Relaxed structures from a DFT study of the reaction GaCl(g) → GaCl* (adsorption of a growth species) on H-covered AlN(0001)-2×2 with N adatoms

They can include metastable forms and reference structures, such as a clean host or a free molecule. Learned potentials proposed many of the starting structures, and made any amorphous part.

A slab (Al48B3ClF9GaH15N51), relaxed in r2SCAN+rVV10 with the first 45 atoms held:
128
Lattice="10.7519 0 0 -5.3759 9.3114 0 0 0 27.5" pbc="T T F"
F 3.006 1.156 6
F 8.248 2.026 6
F -0.502 3.026 6
F -2.37 4.259 6
F 2.872 5.129 6
F 4.874 6.13 6
F 3.006 7.363 6
F -2.504 8.233 6
F -0.502 9.234 6
B 3.584 0 6.457
B -1.792 3.104 6.457
B 3.584 6.208 6.457
H 8.96 0 6.987
H 0.896 1.552 6.987
H 6.272 1.552 6.987
H 3.584 3.104 6.987
H 0.896 4.656 6.987
H 6.272 4.656 6.987
H -1.792 6.208 6.987
H -4.48 7.76 6.987
H 0.896 7.76 6.987
N 3.584 0 7.997
N 8.96 0 7.997
N 0.896 1.552 7.997
N 6.272 1.552 7.997
N -1.792 3.104 7.997
N 3.584 3.104 7.997
N 0.896 4.656 7.997
N 6.272 4.656 7.997
N -1.792 6.208 7.997
N 3.584 6.208 7.997
N -4.48 7.76 7.997
N 0.896 7.76 7.997
Al 1.792 0 8.585
Al 7.168 0 8.585
Al -0.896 1.552 8.585
Al 4.48 1.552 8.585
Al 1.792 3.104 8.585
Al 7.168 3.104 8.585
Al -0.896 4.656 8.585
Al 4.48 4.656 8.585
Al -3.584 6.208 8.585
Al 1.792 6.208 8.585
Al -0.896 7.76 8.585
Al 4.48 7.76 8.585
N 7.174 0.01 10.47
N 9.849 1.549 10.477
N 4.486 1.561 10.463
N 1.795 3.102 10.467
N 7.169 3.097 10.477
N 4.482 4.645 10.477
N -0.893 4.661 10.467
N 1.793 6.2 10.466
N 7.164 6.209 10.467
N -0.903 7.757 10.466
N 4.484 7.769 10.463
N -3.595 9.307 10.477
Al 0.894 7.756 11.047
Al 3.585 0.017 11.077
Al 0.884 1.55 11.081
Al 6.258 1.561 11.108
Al -1.787 3.113 11.103
Al 3.591 3.09 11.106
Al 6.277 4.644 11.081
Al 0.889 4.654 11.088
Al -1.79 6.201 11.088
Al 3.598 6.217 11.076
Al 6.257 7.758 11.106
Al 3.599 9.305 11.108
N 0.87 1.552 12.942
N 6.285 4.634 12.942
N 0.892 7.753 12.89
N 3.586 0.035 12.969
N 6.247 1.559 13
N -1.775 3.133 13.017
N 3.589 3.078 12.995
N 0.891 4.654 12.964
N -1.791 6.203 12.964
N 3.614 6.226 12.969
N 6.247 7.75 12.995
N 3.603 9.293 13.001
Al 1.777 0.011 13.544
Al 4.497 4.648 13.544
Al 1.802 6.22 13.509
Al -0.89 7.775 13.509
Al 1.78 9.289 13.511
Al 9.85 1.554 13.608
Al 1.778 3.087 13.553
Al 7.173 3.1 13.607
Al 7.161 6.187 13.553
Al 4.473 1.549 13.713
Al -0.87 4.7 13.664
Al 4.481 7.752 13.714
N 1.812 6.244 15.344
N -0.874 7.795 15.344
N 1.754 9.246 15.328
N 1.751 0.027 15.385
N 1.751 3.059 15.4
N 4.524 4.634 15.385
N 7.15 6.15 15.399
N 9.822 1.565 15.497
N 7.196 3.08 15.497
N -0.824 4.781 15.663
N 4.469 1.547 15.827
N 4.481 7.747 15.826
Al 0.88 7.732 15.965
Al 0.874 1.535 16.061
Al -1.745 3.185 16.097
Al 6.269 4.629 16.06
Al 1.107 4.686 16.106
Al 3.507 6.039 16.138
Al -1.871 6.404 16.105
Al -1.899 9.16 16.139
Al 8.804 0.097 16.164
Al 6.434 1.465 16.162
Al 3.482 3.258 16.152
Al -4.294 7.748 16.152
N 2.684 4.67 17.315
N -2.674 7.763 17.315
N 7.742 0.989 17.619
H 0.841 7.665 17.592
H 0.924 1.486 17.686
H 6.202 4.647 17.686
H 7.364 0.337 18.306
H 2.665 4.676 18.328
H -2.66 7.746 18.328
Ga 8.626 2.538 18.444
Cl 8.481 2.327 20.581

A slab (Al48B3ClF9GaH15N51), relaxed in r2SCAN+rVV10 with the first 45 atoms held:
128
Lattice="10.7519 0 0 -5.3759 9.3114 0 0 0 27.5" pbc="T T F"
F 3.006 1.156 6
F 8.248 2.026 6
F -0.502 3.026 6
F -2.37 4.259 6
F 2.872 5.129 6
F 4.874 6.13 6
F 3.006 7.363 6
F -2.504 8.233 6
F -0.502 9.234 6
B 3.584 0 6.457
B -1.792 3.104 6.457
B 3.584 6.208 6.457
H 8.96 0 6.987
H 0.896 1.552 6.987
H 6.272 1.552 6.987
H 3.584 3.104 6.987
H 0.896 4.656 6.987
H 6.272 4.656 6.987
H -1.792 6.208 6.987
H -4.48 7.76 6.987
H 0.896 7.76 6.987
N 3.584 0 7.997
N 8.96 0 7.997
N 0.896 1.552 7.997
N 6.272 1.552 7.997
N -1.792 3.104 7.997
N 3.584 3.104 7.997
N 0.896 4.656 7.997
N 6.272 4.656 7.997
N -1.792 6.208 7.997
N 3.584 6.208 7.997
N -4.48 7.76 7.997
N 0.896 7.76 7.997
Al 1.792 0 8.585
Al 7.168 0 8.585
Al -0.896 1.552 8.585
Al 4.48 1.552 8.585
Al 1.792 3.104 8.585
Al 7.168 3.104 8.585
Al -0.896 4.656 8.585
Al 4.48 4.656 8.585
Al -3.584 6.208 8.585
Al 1.792 6.208 8.585
Al -0.896 7.76 8.585
Al 4.48 7.76 8.585
N 7.177 0.007 10.459
N -0.894 1.55 10.477
N 4.483 1.561 10.466
N 1.801 3.11 10.47
N 7.164 3.106 10.474
N 4.474 4.645 10.476
N -0.89 4.66 10.463
N -3.587 6.212 10.47
N 1.791 6.197 10.477
N -0.903 7.748 10.466
N 4.484 7.763 10.463
N -3.595 9.309 10.473
Al 0.894 7.76 11.047
Al 3.585 0.007 11.068
Al 0.901 1.56 11.081
Al 6.265 1.556 11.088
Al -1.787 3.117 11.087
Al 3.592 3.094 11.122
Al 0.883 4.649 11.107
Al 6.26 4.654 11.081
Al -1.789 6.19 11.096
Al 3.597 6.214 11.088
Al 6.257 7.763 11.106
Al 3.6 9.302 11.096
N 0.91 1.578 12.941
N 6.247 4.659 12.942
N 0.893 7.77 12.89
N 3.588 0.006 12.953
N 6.267 1.551 12.964
N -1.786 3.131 12.985
N 3.6 3.076 13.026
N 0.871 4.647 13.001
N -1.792 6.174 12.98
N 3.604 6.227 12.99
N 6.248 7.767 12.995
N 3.612 9.294 12.98
Al 1.787 0.022 13.546
Al -0.879 1.563 13.544
Al 7.156 3.122 13.547
Al 1.782 6.231 13.505
Al -0.889 7.749 13.509
Al 1.801 9.3 13.516
Al 1.795 3.109 13.613
Al 4.474 4.658 13.607
Al 7.152 6.198 13.55
Al 4.506 1.505 13.663
Al -0.902 4.656 13.715
Al 4.482 7.765 13.714
N 1.756 6.274 15.324
N -0.874 7.728 15.344
N 1.811 9.277 15.349
N 1.775 0.059 15.394
N -0.851 1.578 15.385
N 7.128 3.15 15.395
N 7.126 6.182 15.39
N 1.82 3.129 15.5
N 4.446 4.646 15.496
N 4.553 1.429 15.661
N -0.906 4.664 15.826
N 4.482 7.774 15.825
Al 0.88 7.786 15.966
Al 8.883 0.171 16.138
Al 6.482 1.525 16.106
Al 0.894 1.578 16.06
Al 3.632 3.025 16.095
Al 6.25 4.672 16.06
Al -1.898 6.362 16.138
Al -1.871 9.117 16.106
Al 8.857 2.952 16.153
Al 1.059 4.746 16.162
Al 3.429 6.114 16.163
Al -4.294 7.775 16.152
N 8.06 1.544 17.315
N -2.674 7.762 17.315
N 2.367 5.222 17.619
H 0.84 7.846 17.592
H 0.829 1.549 17.686
H 6.3 4.712 17.686
H 8.039 1.54 18.328
H 1.989 5.876 18.304
H -2.66 7.778 18.328
Ga 3.264 3.678 18.441
Cl 3.159 3.889 20.58

A slab (Al48B3ClF9GaH15N51), relaxed in r2SCAN+rVV10 with the first 45 atoms held:
128
Lattice="10.7519 0 0 -5.3759 9.3114 0 0 0 27.5" pbc="T T F"
F 3.006 1.156 6
F 8.248 2.026 6
F -0.502 3.026 6
F -2.37 4.259 6
F 2.872 5.129 6
F 4.874 6.13 6
F 3.006 7.363 6
F -2.504 8.233 6
F -0.502 9.234 6
B 3.584 0 6.457
B -1.792 3.104 6.457
B 3.584 6.208 6.457
H 8.96 0 6.987
H 0.896 1.552 6.987
H 6.272 1.552 6.987
H 3.584 3.104 6.987
H 0.896 4.656 6.987
H 6.272 4.656 6.987
H -1.792 6.208 6.987
H -4.48 7.76 6.987
H 0.896 7.76 6.987
N 3.584 0 7.997
N 8.96 0 7.997
N 0.896 1.552 7.997
N 6.272 1.552 7.997
N -1.792 3.104 7.997
N 3.584 3.104 7.997
N 0.896 4.656 7.997
N 6.272 4.656 7.997
N -1.792 6.208 7.997
N 3.584 6.208 7.997
N -4.48 7.76 7.997
N 0.896 7.76 7.997
Al 1.792 0 8.585
Al 7.168 0 8.585
Al -0.896 1.552 8.585
Al 4.48 1.552 8.585
Al 1.792 3.104 8.585
Al 7.168 3.104 8.585
Al -0.896 4.656 8.585
Al 4.48 4.656 8.585
Al -3.584 6.208 8.585
Al 1.792 6.208 8.585
Al -0.896 7.76 8.585
Al 4.48 7.76 8.585
N 7.17 0.002 10.463
N -0.889 1.545 10.471
N 4.478 1.557 10.461
N 1.793 3.113 10.475
N 7.162 3.094 10.468
N 4.475 4.648 10.476
N -0.886 4.665 10.47
N -3.581 6.217 10.459
N 1.784 6.194 10.478
N -0.898 7.758 10.476
N 4.484 7.767 10.459
N -3.587 9.308 10.474
Al 3.586 0.012 11.097
Al 0.904 1.549 11.081
Al 6.251 1.547 11.093
Al -1.784 3.109 11.063
Al 3.59 3.088 11.106
Al 0.886 4.656 11.127
Al 6.274 4.658 11.055
Al -1.788 6.204 11.093
Al 3.588 6.223 11.081
Al 0.897 7.753 11.07
Al 6.258 7.766 11.103
Al 3.593 9.303 11.095
N 0.916 1.554 12.943
N -1.78 3.118 12.95
N 6.283 4.661 12.902
N 0.906 7.747 12.927
N 3.593 0.021 12.998
N 6.237 1.541 12.973
N 3.596 3.076 12.995
N -1.79 6.198 12.976
N 3.595 6.238 12.971
N 6.247 7.765 12.983
N 3.594 9.306 12.97
N 0.874 4.652 13.055
Al -0.875 1.556 13.534
Al 7.161 3.1 13.498
Al 4.496 4.663 13.508
Al 7.153 6.212 13.548
Al -0.877 7.762 13.545
Al 1.788 9.302 13.536
Al 1.811 3.074 13.592
Al 1.814 6.234 13.576
Al -3.592 9.306 13.593
Al 4.483 1.546 13.733
Al -0.949 4.655 13.657
Al 4.48 7.78 13.713
N 7.163 3.102 15.332
N 4.544 4.661 15.327
N -0.838 1.574 15.372
N 7.156 6.172 15.393
N -0.839 7.75 15.382
N -3.614 9.309 15.444
N 1.772 9.275 15.372
N 1.814 3.093 15.485
N 1.813 6.211 15.468
N -0.953 4.654 15.75
N 4.449 7.809 15.696
N 4.491 1.547 15.829
Al 6.293 4.626 15.907
Al 0.925 4.655 15.861
Al 0.909 7.769 16.049
Al 8.876 0.163 16.099
Al 0.901 1.529 16.071
Al 6.459 1.542 16.14
Al 8.854 2.922 16.122
Al -1.891 6.388 16.138
Al 3.582 3.293 16.209
Al 3.601 6.074 16.184
Al -1.884 9.13 16.171
Al -4.358 7.688 16.285
N 8.063 1.558 17.303
N -2.628 7.732 17.354
N 3.343 4.657 17.541
H 6.317 4.365 17.567
H 0.84 1.536 17.69
H 0.894 7.81 17.669
H 8.077 1.545 18.316
Ga 5.179 5.686 18.316
H 2.807 4.628 18.404
H -2.625 7.72 18.367
Cl 5.266 4.92 20.363

A slab (Al48B3ClF9GaH15N51), relaxed in r2SCAN+rVV10 with the first 45 atoms held:
128
Lattice="10.7519 0 0 -5.3759 9.3114 0 0 0 27.5" pbc="T T F"
F 3.006 1.156 6
F 8.248 2.026 6
F -0.502 3.026 6
F -2.37 4.259 6
F 2.872 5.129 6
F 4.874 6.13 6
F 3.006 7.363 6
F -2.504 8.233 6
F -0.502 9.234 6
B 3.584 0 6.457
B -1.792 3.104 6.457
B 3.584 6.208 6.457
H 8.96 0 6.987
H 0.896 1.552 6.987
H 6.272 1.552 6.987
H 3.584 3.104 6.987
H 0.896 4.656 6.987
H 6.272 4.656 6.987
H -1.792 6.208 6.987
H -4.48 7.76 6.987
H 0.896 7.76 6.987
N 3.584 0 7.997
N 8.96 0 7.997
N 0.896 1.552 7.997
N 6.272 1.552 7.997
N -1.792 3.104 7.997
N 3.584 3.104 7.997
N 0.896 4.656 7.997
N 6.272 4.656 7.997
N -1.792 6.208 7.997
N 3.584 6.208 7.997
N -4.48 7.76 7.997
N 0.896 7.76 7.997
Al 1.792 0 8.585
Al 7.168 0 8.585
Al -0.896 1.552 8.585
Al 4.48 1.552 8.585
Al 1.792 3.104 8.585
Al 7.168 3.104 8.585
Al -0.896 4.656 8.585
Al 4.48 4.656 8.585
Al -3.584 6.208 8.585
Al 1.792 6.208 8.585
Al -0.896 7.76 8.585
Al 4.48 7.76 8.585
N 7.172 0.006 10.469
N 9.854 1.545 10.475
N 4.485 1.56 10.463
N 1.795 3.11 10.468
N 7.164 3.096 10.472
N 4.475 4.65 10.476
N -0.892 4.662 10.462
N -3.582 6.214 10.463
N 1.788 6.2 10.473
N -0.897 7.754 10.471
N 4.481 7.766 10.464
N -3.588 9.306 10.475
Al 3.593 0.012 11.079
Al 0.895 1.553 11.071
Al 6.259 1.553 11.105
Al -1.785 3.115 11.084
Al 3.591 3.092 11.104
Al 0.881 4.658 11.106
Al 6.272 4.652 11.063
Al -1.784 6.198 11.097
Al 3.587 6.219 11.088
Al 0.898 7.756 11.069
Al 6.255 7.76 11.098
Al 3.593 9.301 11.106
N 0.899 1.557 12.929
N 6.275 4.654 12.914
N 0.902 7.756 12.922
N 3.602 0.024 12.974
N 6.249 1.55 12.994
N -1.779 3.125 12.978
N 3.595 3.081 12.994
N 0.87 4.656 12.992
N -1.784 6.193 12.977
N 3.593 6.231 12.989
N 6.243 7.758 12.983
N 3.598 9.292 12.996
Al 1.793 0.004 13.524
Al -0.887 1.559 13.546
Al 7.168 3.115 13.548
Al 4.497 4.657 13.537
Al 7.16 6.196 13.537
Al -0.881 7.762 13.535
Al 1.786 3.104 13.554
Al 1.783 6.213 13.564
Al 1.786 9.297 13.55
Al 4.482 1.549 13.713
Al -0.906 4.664 13.713
Al 4.48 7.758 13.714
N 1.786 0.016 15.369
N -0.853 1.555 15.402
N 1.781 3.08 15.408
N 7.162 3.131 15.392
N 4.524 4.653 15.376
N 1.768 6.219 15.417
N 7.143 6.18 15.375
N -0.856 7.766 15.376
N 1.779 9.275 15.391
N -0.923 4.682 15.742
N 4.486 1.548 15.828
N 4.481 7.758 15.834
Al 0.915 1.536 15.934
Al 6.28 4.655 16.014
Al 0.894 7.756 16.026
Al 6.468 1.55 16.148
Al 3.516 3.26 16.147
Al 3.496 6.034 16.142
Al -1.887 6.37 16.117
Al -4.292 7.751 16.146
Al -1.875 9.145 16.149
Al 8.866 0.157 16.154
Al 8.885 2.966 16.172
Al 1.036 4.645 16.199
N 8.076 1.544 17.34
N -2.689 7.762 17.321
N 2.745 4.618 17.36
H 1.003 1.476 17.616
H 6.278 4.664 17.641
H 0.877 7.768 17.653
H -2.676 7.749 18.334
H 8.04 1.546 18.353
H 2.851 4.668 18.368
Ga 0.554 3.145 18.51
Cl 1.792 2.621 20.248

A slab (Al48B3ClF9GaH15N51), relaxed in r2SCAN+rVV10 with the first 45 atoms held:
128
Lattice="10.7519 0 0 -5.3759 9.3114 0 0 0 27.5" pbc="T T F"
F 3.006 1.156 6
F 8.248 2.026 6
F -0.502 3.026 6
F -2.37 4.259 6
F 2.872 5.129 6
F 4.874 6.13 6
F 3.006 7.363 6
F -2.504 8.233 6
F -0.502 9.234 6
B 3.584 0 6.457
B -1.792 3.104 6.457
B 3.584 6.208 6.457
H 8.96 0 6.987
H 0.896 1.552 6.987
H 6.272 1.552 6.987
H 3.584 3.104 6.987
H 0.896 4.656 6.987
H 6.272 4.656 6.987
H -1.792 6.208 6.987
H -4.48 7.76 6.987
H 0.896 7.76 6.987
N 3.584 0 7.997
N 8.96 0 7.997
N 0.896 1.552 7.997
N 6.272 1.552 7.997
N -1.792 3.104 7.997
N 3.584 3.104 7.997
N 0.896 4.656 7.997
N 6.272 4.656 7.997
N -1.792 6.208 7.997
N 3.584 6.208 7.997
N -4.48 7.76 7.997
N 0.896 7.76 7.997
Al 1.792 0 8.585
Al 7.168 0 8.585
Al -0.896 1.552 8.585
Al 4.48 1.552 8.585
Al 1.792 3.104 8.585
Al 7.168 3.104 8.585
Al -0.896 4.656 8.585
Al 4.48 4.656 8.585
Al -3.584 6.208 8.585
Al 1.792 6.208 8.585
Al -0.896 7.76 8.585
Al 4.48 7.76 8.585
N 7.172 0.006 10.468
N 9.852 1.545 10.473
N 4.485 1.561 10.463
N 1.795 3.11 10.469
N 7.165 3.096 10.476
N 4.475 4.649 10.472
N -0.891 4.66 10.464
N -3.58 6.212 10.463
N 1.787 6.202 10.475
N -0.898 7.753 10.476
N 4.484 7.766 10.462
N -3.588 9.308 10.472
Al 3.59 0.014 11.079
Al 0.892 1.551 11.069
Al 6.258 1.552 11.104
Al -1.784 3.112 11.088
Al 3.592 3.093 11.105
Al 0.882 4.658 11.105
Al 6.269 4.654 11.063
Al -1.783 6.194 11.098
Al 3.591 6.219 11.084
Al 0.897 7.759 11.071
Al 6.259 7.761 11.097
Al 3.594 9.3 11.106
N 0.89 1.556 12.922
N 6.269 4.658 12.914
N 0.899 7.764 12.929
N 3.596 0.027 12.974
N 6.247 1.55 12.995
N -1.777 3.123 12.989
N 3.594 3.083 12.994
N 0.872 4.658 12.996
N -1.779 6.182 12.984
N 3.596 6.23 12.978
N 6.256 7.759 12.977
N 3.598 9.289 12.992
Al 1.786 0.014 13.535
Al 7.161 3.119 13.537
Al 4.49 4.661 13.548
Al 1.794 6.219 13.546
Al 7.162 6.195 13.537
Al -0.893 7.763 13.524
Al -0.887 1.547 13.564
Al 1.783 3.091 13.55
Al 1.795 9.307 13.554
Al 4.476 1.552 13.713
Al -0.897 4.655 13.714
Al 4.492 7.755 13.713
N 1.778 0.038 15.376
N -0.875 1.537 15.418
N 1.767 3.075 15.391
N 7.143 3.141 15.377
N 4.506 4.664 15.392
N 1.773 6.246 15.401
N 7.157 6.172 15.375
N -0.879 7.763 15.369
N 1.777 9.29 15.408
N 4.516 7.749 15.743
N 4.474 1.556 15.829
N -0.898 4.656 15.835
Al 0.873 7.767 15.934
Al 0.894 1.549 16.026
Al 6.267 4.663 16.014
Al 6.441 1.572 16.148
Al 8.853 2.941 16.143
Al 3.484 3.273 16.148
Al -1.893 6.366 16.146
Al -4.291 7.758 16.117
Al -1.894 9.157 16.15
Al 8.881 0.116 16.2
Al 1.079 4.653 16.155
Al 3.502 6.074 16.172
N 2.675 4.662 17.34
N -2.685 7.759 17.322
N 8.003 1.583 17.361
H 6.276 4.666 17.642
H 0.779 7.813 17.615
H 0.913 1.54 17.654
H -2.703 7.764 18.335
H 7.991 1.7 18.369
H 2.695 4.632 18.353
Ga 2.447 8.266 18.511
Cl 1.365 9.085 20.241
